Relaxed structures from a DFT study of Y on Mo's site at the top of the slip by 1/2[1-11] on (110) in Mo (Im-3m)

They can include metastable forms and reference structures, such as a clean host or a free molecule. Learned potentials proposed many of the starting structures, and made any amorphous part.

A guest at one site (Mo119Y), relaxed in r2SCAN with the slip held:
120
Lattice="7.2765 -5.1453 0 1.8191 10.2905 0 0.4548 -1.2863 22.4573" pbc="T T T"
Mo 5.458 -3.86 1.02
Mo 1.819 -1.285 1.019
Mo 4.548 -1.287 1.021
Mo 7.278 -1.286 1.018
Mo 0.909 1.286 1.02
Mo 3.64 1.287 1.02
Mo 6.367 1.285 1.024
Mo 2.727 3.859 1.019
Mo 5.457 3.86 1.015
Mo 8.185 3.858 1.018
Mo 1.82 6.432 1.015
Mo 4.547 6.431 1.023
Mo 7.278 -5.145 3.245
Mo 3.639 -2.571 3.238
Mo 6.366 -2.573 3.241
Mo 2.728 0 3.241
Mo 5.458 0 3.237
Mo 8.189 -0.003 3.246
Mo 1.818 2.573 3.243
Mo 4.543 2.574 3.244
Mo 7.275 2.573 3.235
Mo 3.641 5.146 3.237
Mo 6.37 5.143 3.245
Mo 2.725 7.719 3.245
Mo 5.457 -3.856 5.459
Mo 1.828 -1.29 5.459
Mo 4.547 -1.287 5.464
Mo 7.269 -1.283 5.459
Mo 0.909 1.287 5.465
Mo 3.639 1.285 5.458
Mo 6.365 1.292 5.459
Mo 2.72 3.852 5.475
Mo 5.458 3.859 5.469
Mo 8.195 3.865 5.475
Mo 1.82 6.432 5.461
Mo 4.548 6.426 5.46
Mo 7.268 -5.178 7.657
Mo 3.656 -2.579 7.659
Mo 6.366 -2.574 7.69
Mo 2.73 0.003 7.687
Mo 5.441 0.006 7.658
Mo 8.173 0.012 7.679
Mo 1.828 2.604 7.659
Mo 4.542 2.579 7.679
Mo 7.274 2.559 7.676
Mo 6.372 5.14 7.679
Mo 3.639 5.158 7.677
Mo 2.741 7.706 7.679
Mo 1.864 -1.462 9.894
Mo 4.548 -1.284 9.895
Mo 7.232 -1.114 9.896
Mo 6.34 1.315 9.897
Mo 8.165 3.795 9.911
Mo 2.746 3.923 9.912
Mo 5.458 3.86 9.898
Mo 1.818 6.431 9.938
Mo 4.573 6.405 9.897
Mo 5.357 -3.867 9.966
Mo 3.741 1.298 9.962
Y 0.913 1.282 10.07
Mo 3.169 -1.251 12.336
Mo 5.922 -1.317 12.339
Mo 4.099 3.852 12.342
Mo 6.818 3.863 12.344
Mo 5.037 1.283 12.387
Mo 7.73 1.267 12.353
Mo 1.382 3.847 12.356
Mo 3.188 6.446 12.352
Mo 5.881 6.43 12.385
Mo 2.254 9.017 12.357
Mo 6.764 -3.869 12.509
Mo 2.331 1.305 12.51
Mo 4.98 -2.553 14.602
Mo 7.72 -2.558 14.62
Mo 1.374 -0.014 14.619
Mo 4.115 -0.018 14.602
Mo 6.831 -0.008 14.587
Mo 3.184 2.574 14.596
Mo 5.918 2.576 14.585
Mo 8.639 2.576 14.577
Mo 2.277 5.141 14.577
Mo 4.997 5.142 14.587
Mo 7.73 5.143 14.596
Mo 4.084 7.725 14.584
Mo 6.815 -3.857 16.814
Mo 3.182 -1.287 16.819
Mo 5.912 -1.285 16.819
Mo 2.278 1.285 16.812
Mo 5.003 1.285 16.806
Mo 7.733 1.284 16.802
Mo 1.37 3.859 16.811
Mo 4.096 3.862 16.81
Mo 6.821 3.854 16.811
Mo 3.182 6.433 16.802
Mo 5.911 6.432 16.805
Mo 2.27 9.004 16.809
Mo 5.001 -2.574 19.036
Mo 7.734 -2.572 19.034
Mo 1.362 -0.002 19.036
Mo 4.093 0.001 19.035
Mo 6.822 0.002 19.032
Mo 3.186 2.573 19.037
Mo 5.915 2.573 19.031
Mo 8.643 2.57 19.033
Mo 2.273 5.148 19.032
Mo 5 5.144 19.032
Mo 7.729 5.146 19.034
Mo 4.093 7.716 19.031
Mo 6.821 -3.859 21.256
Mo 3.182 -1.287 21.256
Mo 5.913 -1.285 21.254
Mo 2.275 1.287 21.255
Mo 5.004 1.285 21.258
Mo 7.732 1.288 21.252
Mo 1.363 3.859 21.255
Mo 4.094 3.859 21.251
Mo 6.82 3.858 21.253
Mo 3.184 6.429 21.256
Mo 5.911 6.432 21.256
Mo 2.274 9.006 21.252

A guest at one site (Mo119Y), relaxed in r2SCAN with the slip held:
120
Lattice="7.2765 -5.1453 0 1.8191 10.2905 0 0.4548 -1.2863 22.4573" pbc="T T T"
Mo 5.457 -3.859 1.013
Mo 1.82 -1.286 1.013
Mo 4.547 -1.288 1.01
Mo 7.281 -1.289 1.018
Mo 0.91 1.286 1.016
Mo 3.636 1.29 1.018
Mo 6.366 1.284 1.009
Mo 2.729 3.862 1.009
Mo 5.461 3.856 1.017
Mo 8.185 3.859 1.016
Mo 1.815 6.435 1.018
Mo 4.547 6.432 1.01
Mo 7.276 -5.145 3.232
Mo 3.638 -2.572 3.233
Mo 6.362 -2.569 3.23
Mo 2.736 -0.005 3.228
Mo 5.461 0.002 3.236
Mo 8.186 0 3.244
Mo 4.547 2.573 3.243
Mo 3.636 5.143 3.236
Mo 6.359 5.15 3.229
Mo 2.734 7.713 3.23
Mo 1.817 2.567 3.252
Mo 7.279 2.579 3.252
Mo 0.937 1.321 5.411
Mo 8.159 3.824 5.412
Mo 5.444 -3.849 5.456
Mo 1.832 -1.296 5.456
Mo 4.549 -1.291 5.45
Mo 7.274 -1.278 5.466
Mo 3.651 1.283 5.465
Mo 6.357 1.272 5.467
Mo 2.738 3.873 5.467
Mo 5.445 3.863 5.465
Mo 1.822 6.423 5.467
Mo 4.546 6.436 5.45
Y 7.277 -5.145 7.738
Mo 3.638 -2.573 7.708
Mo 6.341 -2.501 7.707
Mo 2.811 -0.003 7.699
Mo 5.452 -0.017 7.693
Mo 8.185 -0.001 7.694
Mo 7.251 2.542 7.691
Mo 1.845 2.603 7.691
Mo 4.548 2.573 7.69
Mo 6.286 5.149 7.698
Mo 3.644 5.162 7.695
Mo 2.754 7.647 7.707
Mo 7.286 -1.294 9.92
Mo 3.664 1.271 9.916
Mo 6.351 1.282 9.91
Mo 2.744 3.868 9.912
Mo 5.431 3.872 9.917
Mo 1.807 6.438 9.92
Mo 5.431 -3.843 9.978
Mo 1.845 -1.307 9.977
Mo 4.562 -1.3 9.958
Mo 4.536 6.444 9.958
Mo 0.968 1.311 10.053
Mo 8.129 3.837 10.053
Mo 4.998 1.281 12.341
Mo 7.744 1.286 12.343
Mo 1.352 3.859 12.34
Mo 4.099 3.864 12.344
Mo 6.799 -3.875 12.414
Mo 3.176 -1.284 12.389
Mo 5.902 -1.273 12.366
Mo 2.267 1.313 12.379
Mo 6.829 3.831 12.379
Mo 3.193 6.42 12.364
Mo 5.921 6.431 12.394
Mo 2.294 9.02 12.418
Mo 5 -2.571 14.596
Mo 7.727 -2.57 14.588
Mo 1.365 -0.001 14.6
Mo 4.091 0.001 14.583
Mo 6.822 0 14.575
Mo 3.184 2.575 14.576
Mo 5.913 2.57 14.578
Mo 8.645 2.57 14.587
Mo 2.274 5.144 14.576
Mo 5.004 5.144 14.581
Mo 7.73 5.147 14.603
Mo 4.095 7.717 14.598
Mo 6.821 -3.859 16.808
Mo 3.183 -1.286 16.806
Mo 5.912 -1.283 16.804
Mo 2.275 1.291 16.805
Mo 5.003 1.287 16.799
Mo 7.731 1.284 16.801
Mo 1.365 3.86 16.799
Mo 4.093 3.859 16.801
Mo 6.82 3.854 16.802
Mo 3.184 6.428 16.801
Mo 5.912 6.432 16.808
Mo 2.275 9.004 16.81
Mo 5.003 -2.572 19.027
Mo 7.732 -2.57 19.029
Mo 1.364 -0.001 19.029
Mo 4.095 0.002 19.029
Mo 6.822 0.001 19.023
Mo 3.183 2.572 19.023
Mo 5.912 2.573 19.027
Mo 8.64 2.571 19.026
Mo 2.274 5.144 19.027
Mo 5.001 5.143 19.026
Mo 7.731 5.146 19.03
Mo 4.093 7.718 19.029
Mo 6.823 -3.859 21.248
Mo 3.184 -1.287 21.249
Mo 2.275 1.287 21.248
Mo 5.002 1.286 21.243
Mo 7.732 1.287 21.246
Mo 1.364 3.858 21.242
Mo 6.821 3.858 21.247
Mo 3.182 6.431 21.248
Mo 5.912 6.432 21.25
Mo 2.274 9.005 21.249
Mo 5.913 -1.285 21.252
Mo 4.093 3.859 21.252

A guest at one site (Mo119Y), relaxed in r2SCAN with the slip held:
120
Lattice="7.2765 -5.1453 0 1.8191 10.2905 0 0.4548 -1.2863 22.4573" pbc="T T T"
Mo 5.449 -3.854 1
Mo 1.826 -1.292 1.001
Mo 4.547 -1.286 1.003
Mo 7.269 -1.281 1.001
Mo 0.91 1.286 1.004
Mo 3.647 1.282 1
Mo 6.37 1.289 1.011
Mo 2.725 3.853 1.024
Mo 5.457 3.859 1.017
Mo 8.19 3.864 1.025
Mo 1.819 6.432 1.018
Mo 4.546 6.428 1.011
Mo 7.248 -5.182 3.18
Mo 3.638 -2.57 3.223
Mo 6.353 -2.563 3.223
Mo 2.742 -0.01 3.224
Mo 5.457 -0.002 3.223
Mo 8.183 0.009 3.245
Mo 1.847 2.611 3.18
Mo 4.558 2.572 3.243
Mo 7.265 2.558 3.245
Mo 6.357 5.145 3.243
Mo 3.649 5.16 3.244
Mo 2.732 7.708 3.245
Mo 5.373 -3.852 5.48
Mo 1.85 -1.359 5.484
Mo 4.548 -1.287 5.485
Mo 7.245 -1.213 5.486
Y 0.909 1.287 5.494
Mo 3.722 1.279 5.48
Mo 6.357 1.272 5.48
Mo 8.162 3.827 5.481
Mo 2.754 3.89 5.481
Mo 5.457 3.859 5.482
Mo 1.819 6.432 5.48
Mo 4.558 6.446 5.48
Mo 3.634 -2.569 7.738
Mo 6.349 -2.563 7.747
Mo 2.746 -0.009 7.747
Mo 5.461 -0.003 7.737
Mo 8.181 0.008 7.711
Mo 4.565 2.569 7.713
Mo 7.267 2.559 7.708
Mo 6.35 5.15 7.712
Mo 3.648 5.159 7.708
Mo 2.734 7.708 7.711
Mo 7.243 -5.177 7.789
Mo 1.853 2.604 7.789
Mo 6.379 1.284 9.941
Mo 2.725 3.854 9.905
Mo 5.457 3.86 9.922
Mo 8.189 3.863 9.904
Mo 1.819 6.433 9.925
Mo 4.535 6.433 9.94
Mo 5.436 -3.847 9.966
Mo 1.819 -1.283 9.955
Mo 4.549 -1.289 9.954
Mo 7.278 -1.286 9.954
Mo 0.908 1.285 9.967
Mo 3.661 1.273 9.965
Mo 4.094 3.849 12.347
Mo 6.822 3.868 12.349
Mo 2.273 9 12.35
Mo 6.822 -3.857 12.382
Mo 3.187 -1.283 12.378
Mo 5.906 -1.29 12.375
Mo 2.274 1.286 12.375
Mo 5.005 1.292 12.376
Mo 7.728 1.287 12.36
Mo 1.366 3.864 12.351
Mo 3.185 6.43 12.36
Mo 5.91 6.425 12.375
Mo 5.002 -2.572 14.585
Mo 7.734 -2.573 14.58
Mo 1.362 -0.001 14.584
Mo 4.092 0 14.584
Mo 6.825 -0.003 14.581
Mo 3.182 2.576 14.58
Mo 5.912 2.573 14.576
Mo 8.638 2.573 14.575
Mo 2.276 5.145 14.574
Mo 5.004 5.145 14.577
Mo 7.733 5.143 14.577
Mo 4.09 7.721 14.578
Mo 6.822 -3.859 16.797
Mo 3.183 -1.287 16.799
Mo 5.913 -1.286 16.796
Mo 2.274 1.286 16.797
Mo 5.005 1.287 16.798
Mo 7.732 1.287 16.793
Mo 1.365 3.86 16.798
Mo 4.092 3.858 16.793
Mo 6.821 3.859 16.797
Mo 3.184 6.431 16.796
Mo 5.91 6.43 16.795
Mo 2.274 9.004 16.795
Mo 5.003 -2.573 19.022
Mo 7.733 -2.572 19.02
Mo 1.364 0 19.021
Mo 4.094 0.001 19.02
Mo 6.822 0.001 19.024
Mo 3.184 2.573 19.021
Mo 5.912 2.573 19.016
Mo 8.641 2.572 19.02
Mo 2.273 5.146 19.016
Mo 5.001 5.145 19.024
Mo 7.731 5.144 19.019
Mo 4.092 7.717 19.02
Mo 6.822 -3.859 21.242
Mo 3.183 -1.286 21.241
Mo 5.912 -1.287 21.237
Mo 2.274 1.286 21.246
Mo 4.999 1.289 21.247
Mo 7.73 1.284 21.238
Mo 1.369 3.857 21.247
Mo 4.094 3.861 21.238
Mo 6.825 3.857 21.246
Mo 3.18 6.434 21.247
Mo 5.912 6.433 21.237
Mo 2.273 9.004 21.246

A guest at one site (Mo119Y), relaxed in r2SCAN with the slip held:
120
Lattice="7.2765 -5.1453 0 1.8191 10.2905 0 0.4548 -1.2863 22.4573" pbc="T T T"
Mo 5.441 -3.848 0.992
Mo 1.835 -1.298 0.992
Mo 4.547 -1.289 0.994
Mo 7.273 -1.276 1.016
Mo 0.936 1.325 0.95
Mo 3.648 1.286 1.015
Mo 6.356 1.272 1.017
Mo 8.16 3.821 0.951
Mo 2.74 3.873 1.017
Mo 5.448 3.859 1.015
Mo 1.823 6.422 1.017
Mo 4.548 6.434 0.995
Y 7.276 -5.145 3.255
Mo 3.638 -2.573 3.253
Mo 6.337 -2.498 3.253
Mo 2.809 -0.006 3.252
Mo 5.446 -0.014 3.254
Mo 8.186 0 3.253
Mo 7.252 2.539 3.254
Mo 1.843 2.605 3.254
Mo 4.548 2.573 3.254
Mo 3.65 5.159 3.254
Mo 6.287 5.152 3.251
Mo 2.76 7.643 3.254
Mo 5.441 -3.848 5.517
Mo 1.835 -1.297 5.517
Mo 4.548 -1.289 5.514
Mo 7.271 -1.276 5.492
Mo 3.648 1.286 5.493
Mo 6.356 1.271 5.491
Mo 2.739 3.874 5.491
Mo 5.448 3.859 5.493
Mo 1.824 6.422 5.492
Mo 4.548 6.434 5.514
Mo 0.939 1.325 5.556
Mo 8.156 3.82 5.556
Mo 7.277 -5.145 7.729
Mo 3.638 -2.573 7.732
Mo 6.362 -2.566 7.731
Mo 2.738 -0.006 7.731
Mo 5.458 0.004 7.721
Mo 8.186 0 7.712
Mo 1.816 2.569 7.705
Mo 4.548 2.573 7.713
Mo 7.28 2.576 7.705
Mo 3.636 5.142 7.72
Mo 6.358 5.152 7.731
Mo 2.734 7.711 7.73
Mo 5.458 -3.858 9.939
Mo 1.818 -1.288 9.939
Mo 4.552 -1.288 9.944
Mo 7.281 -1.287 9.929
Mo 0.911 1.291 9.933
Mo 3.633 1.295 9.932
Mo 6.365 1.286 9.946
Mo 5.464 3.849 9.929
Mo 2.732 3.86 9.945
Mo 8.185 3.856 9.932
Mo 1.814 6.433 9.93
Mo 4.543 6.432 9.945
Mo 6.826 -3.862 12.357
Mo 3.182 -1.289 12.36
Mo 5.916 -1.283 12.36
Mo 2.279 1.284 12.361
Mo 5.004 1.28 12.361
Mo 7.731 1.29 12.366
Mo 1.362 3.855 12.362
Mo 4.092 3.865 12.362
Mo 6.818 3.862 12.355
Mo 3.179 6.427 12.357
Mo 5.913 6.437 12.362
Mo 2.272 9.006 12.36
Mo 5.004 -2.573 14.572
Mo 7.733 -2.572 14.577
Mo 1.365 -0.001 14.573
Mo 4.095 -0.001 14.577
Mo 6.823 0 14.573
Mo 3.184 2.571 14.573
Mo 5.91 2.574 14.577
Mo 8.638 2.573 14.573
Mo 2.274 5.145 14.578
Mo 5.002 5.145 14.572
Mo 7.731 5.147 14.574
Mo 4.092 7.718 14.575
Mo 6.823 -3.859 16.789
Mo 3.184 -1.286 16.789
Mo 5.914 -1.286 16.795
Mo 2.275 1.287 16.791
Mo 5.003 1.285 16.787
Mo 7.731 1.287 16.792
Mo 1.364 3.858 16.787
Mo 4.092 3.859 16.795
Mo 6.821 3.858 16.788
Mo 3.182 6.431 16.789
Mo 5.912 6.432 16.791
Mo 2.273 9.005 16.79
Mo 5.002 -2.574 19.01
Mo 7.735 -2.575 19.021
Mo 1.365 0 19.017
Mo 4.091 0.003 19.02
Mo 6.82 -0.002 19.012
Mo 3.185 2.574 19.012
Mo 5.915 2.57 19.02
Mo 8.64 2.572 19.018
Mo 2.27 5.148 19.02
Mo 5.002 5.145 19.01
Mo 7.731 5.145 19.013
Mo 4.094 7.719 19.013
Mo 6.815 -3.853 21.229
Mo 3.191 -1.291 21.229
Mo 5.915 -1.283 21.239
Mo 5.002 1.286 21.246
Mo 1.365 3.859 21.247
Mo 4.091 3.856 21.239
Mo 6.813 3.863 21.229
Mo 3.19 6.426 21.229
Mo 5.912 6.432 21.229
Mo 2.274 9.004 21.231
Mo 2.271 1.281 21.254
Mo 7.735 1.291 21.254

A guest at one site (Mo119Y), relaxed in r2SCAN with the slip held:
120
Lattice="7.2765 -5.1453 0 1.8191 10.2905 0 0.4548 -1.2863 22.4573" pbc="T T T"
Mo 4.548 -1.287 1.025
Mo 7.245 -1.211 1.026
Y 0.91 1.287 1.024
Mo 3.718 1.281 1.025
Mo 6.355 1.273 1.026
Mo 8.164 3.825 1.026
Mo 2.752 3.892 1.026
Mo 5.457 3.859 1.025
Mo 1.819 6.432 1.025
Mo 4.559 6.445 1.025
Mo 7.196 6.436 1.025
Mo 3.669 8.93 1.025
Mo 7.248 -5.184 3.327
Mo 3.64 -2.57 3.283
Mo 6.351 -2.561 3.286
Mo 2.744 -0.011 3.286
Mo 5.456 -0.002 3.283
Mo 8.182 0.01 3.262
Mo 1.848 2.611 3.326
Mo 4.557 2.573 3.264
Mo 7.266 2.558 3.261
Mo 6.358 5.145 3.263
Mo 3.649 5.16 3.261
Mo 2.733 7.707 3.262
Mo 5.45 -3.854 5.509
Mo 1.825 -1.292 5.508
Mo 4.548 -1.287 5.508
Mo 7.27 -1.28 5.508
Mo 0.909 1.286 5.505
Mo 3.646 1.282 5.508
Mo 6.369 1.291 5.498
Mo 2.724 3.854 5.484
Mo 5.457 3.859 5.491
Mo 8.191 3.864 5.484
Mo 1.819 6.431 5.491
Mo 4.545 6.426 5.498
Mo 7.277 -5.146 7.714
Mo 3.637 -2.572 7.721
Mo 6.367 -2.573 7.719
Mo 2.728 0.001 7.719
Mo 5.457 0 7.722
Mo 8.19 -0.002 7.712
Mo 1.819 2.573 7.715
Mo 4.543 2.577 7.712
Mo 7.276 2.571 7.721
Mo 3.639 5.147 7.722
Mo 6.371 5.14 7.711
Mo 2.726 7.719 7.711
Mo 5.457 -3.858 9.929
Mo 1.819 -1.287 9.933
Mo 4.547 -1.287 9.929
Mo 7.278 -1.282 9.932
Mo 0.907 1.285 9.932
Mo 3.638 1.29 9.932
Mo 6.365 1.289 9.923
Mo 2.727 3.857 9.935
Mo 5.46 3.86 9.94
Mo 8.185 3.856 9.933
Mo 1.82 6.434 9.94
Mo 4.551 6.424 9.924
Mo 5.91 6.43 12.349
Mo 6.822 -3.86 12.353
Mo 3.184 -1.286 12.355
Mo 5.912 -1.288 12.351
Mo 2.276 1.287 12.354
Mo 5.005 1.287 12.354
Mo 7.732 1.283 12.353
Mo 1.363 3.857 12.359
Mo 4.091 3.861 12.356
Mo 6.822 3.86 12.361
Mo 3.183 6.434 12.359
Mo 2.274 9.006 12.354
Mo 5.003 -2.573 14.569
Mo 7.732 -2.572 14.568
Mo 1.364 0 14.568
Mo 4.094 0.001 14.567
Mo 6.821 0.001 14.572
Mo 3.183 2.573 14.569
Mo 5.912 2.572 14.564
Mo 8.641 2.572 14.57
Mo 2.274 5.146 14.565
Mo 5.002 5.145 14.573
Mo 7.731 5.144 14.567
Mo 4.093 7.718 14.567
Mo 6.821 -3.859 16.783
Mo 3.184 -1.286 16.783
Mo 5.912 -1.286 16.78
Mo 2.274 1.286 16.787
Mo 5 1.289 16.789
Mo 7.73 1.284 16.782
Mo 1.367 3.857 16.79
Mo 4.094 3.861 16.782
Mo 6.825 3.856 16.789
Mo 3.181 6.434 16.79
Mo 5.912 6.432 16.78
Mo 2.274 9.004 16.787
Mo 5.002 -2.573 19.002
Mo 7.724 -2.567 19.002
Mo 1.365 0 19.003
Mo 4.102 -0.004 19.001
Mo 6.824 0.004 19.013
Mo 3.179 2.568 19.025
Mo 5.912 2.572 19.019
Mo 8.645 2.577 19.025
Mo 2.274 5.146 19.02
Mo 5.001 5.141 19.012
Mo 7.723 5.15 19.002
Mo 4.1 7.712 19.002
Mo 6.806 -3.847 21.22
Mo 3.2 -1.298 21.219
Mo 5.911 -1.288 21.224
Mo 2.302 1.325 21.179
Mo 5.012 1.287 21.243
Mo 7.72 1.271 21.246
Mo 1.361 3.869 21.245
Mo 4.104 3.874 21.246
Mo 6.812 3.859 21.244
Mo 3.188 6.422 21.244
Mo 5.913 6.434 21.223
Mo 2.246 8.964 21.179
